Relaxed structures: amorphous As34Ge19Te27Se20

A learned potential made each cell by melting and quenching, and DFT then relaxed it at 0 K.

A cell of the glass, with its volume free (34 As, 19 Ge, 20 Se and 27 Te atoms), relaxed in r2SCAN+rVV10:
100
Lattice="14.397 0 0 0 14.397 0 0 0 14.397" pbc="T T T"
Te 4.553 6.288 0.205
Te 6.774 0.277 0.258
Te 11.375 4.688 0.385
As 11.167 7.418 0.481
Ge 0.255 6.308 0.883
Te 6.333 10.045 0.954
Se 0.963 12.127 1.254
Te 2.04 8.137 1.538
As 8.539 12.814 1.569
As 2.777 3.505 1.765
As 13.607 10.541 1.865
As 10.084 0.346 1.994
Se 6.241 3.196 1.958
Te 2.016 1.02 2.128
Te 8.158 6.555 2.136
As 12.509 14.076 2.051
As 5.68 5.458 2.468
As 13.794 5.419 3.021
As 0.801 9.414 3.434
As 13.065 12.221 3.597
Se 7.317 13.654 3.589
Te 13.126 1.6 3.722
As 8.015 8.82 3.654
Ge 1.535 4.4 3.799
Se 11.397 7.993 3.884
Ge 13.74 7.573 4.16
As 10.916 5.622 4.283
Se 10.884 11.472 4.259
Te 5.518 8.725 4.436
Te 3.369 11.687 4.521
As 2.977 1.173 4.601
Se 2.835 6.193 4.714
As 7.71 11.749 4.944
Se 9.502 2.632 5.064
As 1.675 13.576 5.305
Ge 11.307 1.134 5.543
As 1.216 2.631 5.609
Te 4.653 4.753 5.806
As 9.007 5.867 5.914
As 8.986 8.348 5.979
Ge 5.495 12.105 5.979
Ge 10.841 13.084 6.001
As 12.505 5.078 6.168
As 13.811 7.129 6.574
As 13.804 10.775 6.586
Te 5.41 0.202 6.71
Te 6.553 8.215 7.041
Se 8.783 12.508 7.02
As 8.548 1.827 7.233
Te 3.027 3.233 7.484
As 12.345 8.898 7.545
Se 12.689 12.705 7.492
Se 12.2 1.759 7.698
Se 6.768 3.393 7.715
Ge 1.396 5.747 7.72
Ge 2.134 13.243 7.734
As 10.675 5.572 7.778
Se 1.259 10.996 8.103
Te 3.211 7.616 8.222
Ge 10.344 3.144 8.308
Te 5.405 11.026 8.348
As 4.352 13.421 8.811
Se 1.107 0.55 9.2
Te 7.776 0.143 9.713
Ge 7.094 4.082 9.977
Ge 0.304 6.222 9.983
Se 8.289 6.216 9.971
Te 13.02 8.352 10.003
As 2.717 8.643 10.605
Se 10.403 2.882 10.727
Te 4.687 4.74 10.704
Te 8.499 10.713 10.706
Te 11.604 13.104 10.825
Se 13.487 4.32 10.899
Ge 2.295 0.018 11.225
As 8.142 2.251 11.344
As 2.817 12.031 11.361
Te 5.228 8.91 11.592
As 9.026 13.112 11.555
Ge 10.985 10.294 11.718
Se 4.451 1.103 11.767
Se 1.878 6.719 11.781
Te 0.409 11.188 11.811
Ge 9.684 5.859 11.886
Ge 12.18 5.582 12.428
As 5.694 13.484 12.528
Se 0.844 0.732 13
Se 9.663 8.066 13.016
Ge 5.601 4.347 13.112
Ge 11.971 13.36 13.402
As 13.291 7.54 13.539
As 3.743 12.415 13.634
Ge 14.381 12.992 13.611
Te 8.23 4.479 13.66
As 4.198 9.985 13.817
Te 10.786 1.208 14.007
Ge 7.01 7.668 14.121
Te 1.116 4.101 14.219
Te 10.715 11.284 14.328
As 4.861 2.4 14.377

A cell of the glass, with its volume free (34 As, 19 Ge, 20 Se and 27 Te atoms), relaxed in r2SCAN+rVV10:
100
Lattice="14.3955 0 0 0 14.3955 0 0 0 14.3955" pbc="T T T"
As 4.796 6.14 0.076
Ge 4.523 0.803 0.689
Se 9.861 1.893 0.865
Se 2.52 2.067 0.869
As 3.329 7.96 0.939
Te 2.218 12.404 0.871
Ge 9.188 4.421 0.981
Se 6.243 2.311 1.143
Te 13.4 0.604 1.344
Se 10.549 12.482 1.339
Se 11.632 4.97 1.434
Se 9.794 8.515 1.387
Ge 12.93 12.419 1.368
Ge 7.832 0.516 1.583
Te 13.891 8.377 1.649
As 4.598 13.036 1.891
Ge 11.609 7.213 2.245
As 5.041 8.768 2.561
Ge 10.101 10.527 2.65
As 2.286 6.681 2.882
As 6.161 6.604 2.993
Ge 1.592 0.071 3.232
Te 4.153 4.901 3.284
As 13.887 11.143 3.33
Se 7.874 11.251 3.251
Te 8.425 4.186 3.563
As 12.097 3.203 4.009
Se 4.059 13.989 3.967
As 14.127 4.606 4.095
As 3.147 8.679 4.123
As 11.729 10.609 4.524
Se 11.585 7.123 4.597
Te 1.383 2.654 4.667
As 11.242 13.018 4.721
Ge 10.55 4.933 4.819
Se 8.062 0.553 4.857
Ge 8.816 12.669 4.942
Te 0.213 12.995 5.056
As 6.209 6.563 5.423
Te 7.862 8.592 5.52
Te 4.903 11.245 5.8
Se 12.021 1.864 6.11
Te 5.827 3.042 6.074
As 3.99 7.458 6.118
Se 0.935 9.772 6.576
Ge 14.13 2.743 6.726
As 6.779 0.729 6.898
Te 3.122 0.32 7.028
Te 13.932 5.3 7.04
As 2.523 11.587 7.047
Te 9.618 5.106 7.263
As 9.573 7.756 7.318
Te 8.729 11.658 7.343
As 3.607 2.912 7.434
Te 11.218 12.935 7.364
As 5.156 9.223 7.46
Te 8.694 1.647 8.497
Se 0.338 1.432 8.629
As 1.511 8.71 8.674
As 3.418 10.224 8.978
Te 6.093 6.083 9.08
Te 12.336 9.14 9.148
Te 0.185 12.492 9.183
As 12.437 1.345 9.273
Ge 8.17 7.661 9.337
Ge 3.668 14.342 9.548
As 13.519 5.258 9.78
Se 5.679 12.943 9.81
Te 4.317 2.453 9.973
As 11.739 3.57 10.144
As 0.117 10.072 10.263
Se 1.196 4.203 10.391
As 7.658 9.866 10.398
As 7.239 1.36 10.647
As 4.353 7.332 10.628
Se 9.638 6.39 10.708
As 1.961 13.145 10.999
Ge 11.154 8.122 11.253
As 13.006 0.616 11.609
As 9.109 14.281 11.62
As 1.046 0.883 11.937
Ge 5.949 8.795 11.874
Te 7.95 3.535 12.02
Te 11.685 12.672 12.086
As 4.281 5.413 12.204
Ge 1.846 5.513 12.248
Se 1.074 7.806 12.172
Ge 5.505 12.79 12.2
Te 9.512 9.939 12.299
As 12.156 2.78 12.497
Se 4.339 0.425 12.698
Ge 9.828 1.944 12.824
Se 11.807 6.616 13.027
Te 4.401 10.582 13.072
Te 13.722 11.369 13.452
Te 7.786 13.032 13.545
Te 6.98 7.374 13.794
Ge 14.006 6.984 13.852
Ge 1.175 0.274 14.335
Se 0.725 4.918 14.288

A cell of the glass, with its volume free (34 As, 19 Ge, 20 Se and 27 Te atoms), relaxed in r2SCAN+rVV10:
100
Lattice="14.5516 0 0 0 14.5516 0 0 0 14.5516" pbc="T T T"
Te 5.33 1.447 0.07
Te 6.244 8.131 0.305
Te 2.397 14.179 0.372
Ge 12.32 7.495 0.569
Ge 2.022 10.351 0.577
As 10.397 5.849 0.675
As 3.359 6.423 0.972
As 4.211 11.316 0.992
As 10.436 13.322 1.005
Te 1.199 4.856 1.135
As 9.134 9.085 1.731
As 11.577 9.681 1.758
Te 7.892 13.119 1.812
Te 12.99 1.302 1.87
As 6.777 3.76 1.903
Ge 14.479 7.232 1.911
Se 8.856 2.357 1.974
Ge 4.974 9.307 2.246
As 14.135 12.614 2.319
Se 0.791 10.534 2.613
As 1.642 13.878 2.934
As 10.523 4.973 3.008
As 0.751 1.643 3.109
Se 7.135 5.907 3.075
Se 3.361 7.738 3.073
Ge 8.227 10.895 3.125
As 12.843 4.232 3.25
As 3.752 3.737 3.836
Te 12.253 6.678 4.12
Se 6.225 10.028 4.125
Te 5.044 14.245 4.072
As 13.423 0.834 4.428
Se 10.645 13.463 4.565
Ge 5.744 4.943 4.715
Se 1.983 4.88 4.94
Ge 9.414 11.558 5.23
Ge 4.688 1.959 5.352
As 12.722 3.022 5.438
Se 10.354 2.52 5.473
Se 6.866 2.968 5.51
Te 10.983 9.552 5.936
Te 13.268 11.114 5.944
As 4.207 12.578 5.862
As 1.767 12.89 5.984
Te 9.279 6.212 6.294
Se 5.354 6.639 6.308
As 1.699 8.353 6.327
Ge 10.438 0.342 6.452
Ge 3.029 6.276 6.597
Te 1.457 0.734 7.007
Se 7.908 12.129 7.002
As 14.202 7.214 7.134
As 8.22 14.47 7.488
As 3.847 1.52 7.613
Ge 11.357 5.185 7.749
As 5.003 13.882 7.836
Te 12.483 0.34 8.05
As 7.903 5.074 8.239
Ge 1.998 11.768 8.195
Se 2.459 9.389 8.363
Ge 13.152 10.955 8.528
Se 2.878 5.233 8.703
Ge 0.559 5.698 8.964
As 13.786 8.622 9.101
Te 11.385 7.562 9.325
Se 9.821 4.25 9.438
Te 7.374 7.364 9.41
Se 3.705 12.787 9.517
Se 11.085 11.321 9.65
Se 0.171 12.316 9.63
Te 13.923 3.5 9.716
Se 8.834 14.487 9.796
Ge 11.102 13.723 9.883
Te 6.362 3.55 10.866
Te 5.694 0.385 11.065
As 3.666 1.977 11.073
As 0.346 6.944 11.086
Te 4.177 9.395 11.41
As 12.523 6.328 11.465
As 6.698 6.204 11.635
Se 1.682 0.558 11.741
Te 4.128 6.724 11.906
Te 12.003 0.173 12.153
Te 0.445 4.374 12.216
Te 9.667 8.235 12.425
Te 7.416 11.594 12.731
As 12.257 8.4 12.811
Te 0.622 11.225 13.153
Ge 7.145 2.827 13.254
As 3.669 3.062 13.386
As 9.697 14.362 13.395
Ge 5.386 10.233 13.594
As 1.482 1.894 13.725
Te 11.286 3.876 13.662
Ge 9.196 10.183 14.05
Ge 9.375 2.17 14.18
Te 1.636 7.935 14.255
Se 7.042 4.921 14.394
As 11.349 11.317 14.387
As 14.434 13.319 14.466

A cell of the glass, with its volume free (34 As, 19 Ge, 20 Se and 27 Te atoms), relaxed in r2SCAN+rVV10:
100
Lattice="14.5183 0 0 0 14.5183 0 0 0 14.5183" pbc="T T T"
Se 3.119 2.324 0.063
As 1.867 7.122 0.104
Ge 6.154 8.942 0.139
Te 11.859 12.075 0.227
Se 6.566 2.373 0.639
Ge 10.373 9.915 0.574
Se 7.706 12.585 0.587
Se 13.104 4.633 0.684
As 10.525 0.901 1.254
Ge 7.993 10.287 1.284
Te 1.23 10.304 1.701
As 5.253 7.458 1.927
Te 3.406 13.485 2.246
As 2.198 2.466 2.303
As 3.321 4.707 2.262
As 1.199 5.994 2.286
Te 11.506 8.402 2.338
Ge 9.044 13.727 2.255
Ge 11.893 4.232 2.733
Te 7.433 6.225 2.761
Ge 12.361 12.165 2.79
Ge 13.489 9.941 2.998
Te 9.892 2.613 3.126
Ge 6.197 12.478 3.16
Te 13.799 14.283 3.267
As 4.127 1.221 3.383
Se 7.367 0.14 3.596
As 2.051 7.836 3.748
Te 5.156 9.403 3.669
As 7.658 10.305 3.737
Se 10.229 12.351 3.849
Te 13.949 3.63 4.2
Te 10.915 5.901 4.577
Te 3.921 4.462 4.793
Te 14.364 8.51 5.019
As 6.752 6.736 5.251
As 2.993 0.086 5.36
Te 4.777 12.516 5.738
As 3.09 6.738 5.765
As 13.124 14.259 5.826
As 8.737 8.094 5.911
As 12.372 4.388 6.187
As 7.684 4.69 6.369
Se 10.99 2.448 6.54
Se 7.744 0.909 6.604
Te 0.3 1.61 6.603
Te 0.099 12.171 6.699
Se 3.878 1.343 7.239
Te 1.234 5.78 7.318
Ge 5.739 14.377 7.287
As 9.326 6.195 7.491
Te 7.399 9.676 7.535
Te 9.342 11.637 7.623
As 5.722 4.464 7.896
Te 2.802 9.467 7.859
As 11.484 10.122 7.939
As 1.487 13.351 8.609
As 5.909 6.76 8.795
As 11.426 2.612 8.908
Ge 7.903 1.049 8.994
Ge 13.755 1.656 9.003
As 2.081 7.381 9.271
Te 10.384 0.276 9.446
As 12.646 11.724 9.446
Se 6.37 13.777 9.505
As 8.206 6.883 9.556
Se 10.899 8.548 9.618
Ge 1.742 11.1 9.609
Ge 6.836 3.21 9.693
As 14.194 7.915 9.68
Se 0.907 3.144 9.885
As 14.375 14.172 10.354
Te 8.799 4.571 10.603
As 14.229 10.184 10.661
Te 4.859 7.253 11.218
As 1.535 1.26 11.306
Se 11.112 11.96 11.325
Te 4.872 3.083 11.402
Ge 10.024 9.859 11.416
Se 3.268 11.512 11.373
Se 12.096 5.587 11.521
Te 7.495 10.382 11.614
Ge 14.114 6.822 11.958
Se 8.236 0.864 12.338
Te 12.247 1.66 12.37
As 7.06 7.962 12.538
Te 1.519 5.238 12.721
As 2.871 9.583 12.791
Ge 6.026 1.436 13.029
Se 4.83 13.887 12.998
Se 10.718 8.469 13.222
As 0.186 1.824 13.306
Ge 11.737 4.06 13.339
As 0.55 10.327 13.628
Te 0.567 13.779 13.849
Se 9.501 4.277 14.09
As 14.135 8.074 14.098
Ge 8.797 2.005 14.391
Ge 3.027 14.484 14.412
Se 4.339 10.534 14.456

A cell of the glass, with its volume free (34 As, 19 Ge, 20 Se and 27 Te atoms), relaxed in r2SCAN+rVV10:
100
Lattice="14.5545 0 0 0 14.5545 0 0 0 14.5545" pbc="T T T"
Te 13.538 3.833 0.119
As 4.545 7.625 0.222
Ge 8.128 2.888 0.633
As 6.484 11.145 0.88
Se 11.778 0.146 1.06
Te 14.355 9.069 1.321
As 3.45 9.568 1.412
Se 8.107 9.42 1.482
Te 2.312 5.654 1.635
Te 1.367 0.863 1.68
Te 10.199 3.958 1.75
Se 6.673 1.485 1.902
Ge 14.496 2.91 2.408
Te 4.28 13.676 2.385
As 1.923 8.049 2.646
Ge 11.139 1.686 2.686
Se 13.194 6.023 2.891
As 6.504 12.355 3.054
Te 6.589 6.608 3.263
Te 14.545 12.525 3.407
Te 11.432 10.354 3.505
As 0.729 4.942 3.599
Ge 7.45 9.025 3.756
As 4.91 3.848 3.875
Se 12.98 2.162 4.104
As 5.429 10.37 4.104
Se 9.64 0.791 4.3
As 6.466 1.956 4.3
As 12.065 12.803 4.276
As 3.302 12.701 4.627
Se 10.258 6.889 4.719
As 8.707 2.966 4.76
Ge 12.642 7.148 4.917
As 13.546 9.466 4.952
Ge 9.571 9.147 5.056
Te 2.85 2.853 5.193
As 1.291 13.956 5.25
As 5.799 5.534 5.525
Se 3.725 6.736 5.871
Te 2.061 10.006 6.236
Ge 6.074 11.283 6.291
Se 8.348 11.934 6.462
Te 4.955 13.618 6.477
Ge 2.604 4.892 6.866
Se 12.865 5.9 6.919
As 0.92 12.237 7.014
Te 11.943 12.408 7.072
Ge 8.845 2.534 7.204
As 12.674 9.825 7.274
As 9.375 9.97 7.364
As 7.468 8.293 7.495
As 9.849 0.368 7.788
Ge 0.412 5.469 7.921
Se 6.633 2.682 7.978
Se 5.562 9.677 8.003
As 0.384 9.028 8.075
Se 10.006 4.329 8.244
Ge 3.752 1.608 8.284
Te 1.267 0.61 8.699
As 2.491 12.768 8.818
Se 3.632 4.115 8.875
Te 14.287 3.265 9.044
As 8.289 13.956 9.44
As 11.612 0.921 9.486
Ge 7.956 8.122 9.918
Ge 6.959 1.414 9.973
Se 0.943 6.53 9.996
Te 11.368 11.764 9.967
Ge 10.6 3.075 10.183
Se 10.269 7.723 10.243
Se 0.964 9.812 10.283
As 0.555 12.206 10.265
Te 6.491 6.031 10.45
Ge 1.683 4.221 10.692
Te 7.304 10.61 10.657
Te 4.593 1.132 10.884
As 10.32 13.925 10.966
As 8.49 2.774 11.487
Se 11.943 4.599 11.479
As 4.45 8.954 11.484
Ge 10.284 6.212 12.101
As 1.791 13.068 12.227
Te 13.57 0.383 12.321
Ge 8.029 5.079 12.28
Te 9.261 10.877 12.633
Te 3.853 11.377 12.647
Ge 0.513 2.662 12.714
Te 2.889 7.223 12.764
Se 6.098 8.736 13.247
Te 6.807 14.151 13.199
As 8.951 1.312 13.403
As 13.384 8.463 13.442
Te 12.888 11.111 13.447
Ge 11.8 1.803 13.801
As 1.841 10.062 14.115
Te 2.705 2.078 14.174
As 0.637 12.222 14.243
Te 11.091 7.452 14.26
Se 6.92 4.806 14.355
As 8.348 12.481 14.504

A cell of the glass, with its volume free (34 As, 19 Ge, 20 Se and 27 Te atoms), relaxed in r2SCAN+rVV10:
100
Lattice="14.4185 0 0 0 14.4185 0 0 0 14.4185" pbc="T T T"
Te 12.645 0.403 0.177
As 6.755 13.05 0.225
Se 5.673 6.44 0.294
As 4.059 9.422 0.511
Se 13.395 12.122 0.469
Ge 6.832 1.109 0.62
Ge 10.941 7.355 0.613
Se 9.114 1.674 0.951
As 6.436 8.625 0.986
Te 1.096 3.845 1.082
Se 10.288 9.575 1.221
Te 9.078 5.674 1.351
As 13.305 6.979 1.384
As 4.834 12.282 1.532
As 3.575 2.693 2.018
As 13.185 3.172 2.187
Te 8.294 12.529 2.371
As 2.019 5.792 2.729
Te 14.25 9.072 2.657
As 2.328 0.725 2.861
Se 5.967 1.59 2.857
Ge 4.531 14.088 3.121
Ge 12.858 5.449 3.267
As 6.228 11.291 3.383
Te 11.439 12.372 3.627
Se 1.253 12.14 3.684
As 5.727 5.135 3.817
As 3.441 4.17 3.998
Te 5.019 7.625 4.143
Se 0.483 5.552 4.548
Te 13.978 1.367 4.624
Te 10.44 2.297 4.647
Te 10.771 5.767 4.711
Se 8.821 9.496 4.945
Ge 13.615 11.6 4.86
Se 5.122 12.789 5.027
As 13.533 9.116 5.206
As 2.098 1.115 5.302
As 10.849 14.137 5.509
As 8.451 13.568 5.705
Ge 6.954 8.232 5.803
As 2.176 13.03 5.753
Ge 6.006 4.597 6.234
As 6.303 2.102 6.27
Ge 12.441 2.591 6.348
Te 1.508 9.196 6.286
Ge 8.859 11.251 6.568
Te 8.001 6.145 6.954
Se 5.573 9.651 7.122
Te 14.248 12.962 7.075
Se 13.468 4.46 7.307
Ge 11.478 5.888 7.695
Te 4.297 1.309 7.805
Te 4.031 5.258 7.804
Te 11.145 10.9 7.804
Se 11.793 1.09 8.063
As 8.412 14.11 8.123
As 7.832 2.13 8.198
As 0.326 10.486 8.242
As 7.368 10.571 8.423
As 1.245 6.823 8.838
As 6.391 12.82 8.826
Te 13.228 7.736 9.056
Se 0.794 1.457 9.44
As 10.701 12.927 9.515
Se 10.431 4.509 9.616
Te 2.489 10.875 9.731
As 5.961 1.793 9.83
Ge 11.688 2.593 9.922
Ge 5.193 4.185 9.885
As 0.74 5.053 10.558
Ge 2.002 8.414 10.551
Te 13.075 12.467 10.732
Ge 2.79 1.252 10.866
Te 7.019 5.585 11.024
As 13.855 2.395 11.144
As 9.268 11.51 11.057
Se 7.243 12.912 11.084
Se 10.438 1.048 11.35
Te 3.042 3.965 11.537
Se 3.991 7.485 11.521
As 12.133 9.354 11.83
Ge 7.908 3.178 11.863
Ge 12.678 0.351 11.961
Ge 0.073 8.434 12.096
Te 10.77 7.235 12.43
As 4.62 10.247 12.632
Te 4.407 12.992 12.641
Se 0.155 6.128 12.68
Se 1.572 0.914 13.074
Te 7.128 9.731 13.108
As 0.67 11.776 13.123
Te 9.97 12.71 13.276
Te 5.813 2.984 13.592
Ge 11.531 10.708 13.907
Te 12.093 3.38 14.031
Ge 9.382 3.659 13.999
As 3.493 7.182 13.96
Se 1.17 9.557 13.979
As 2.349 13.357 14.219
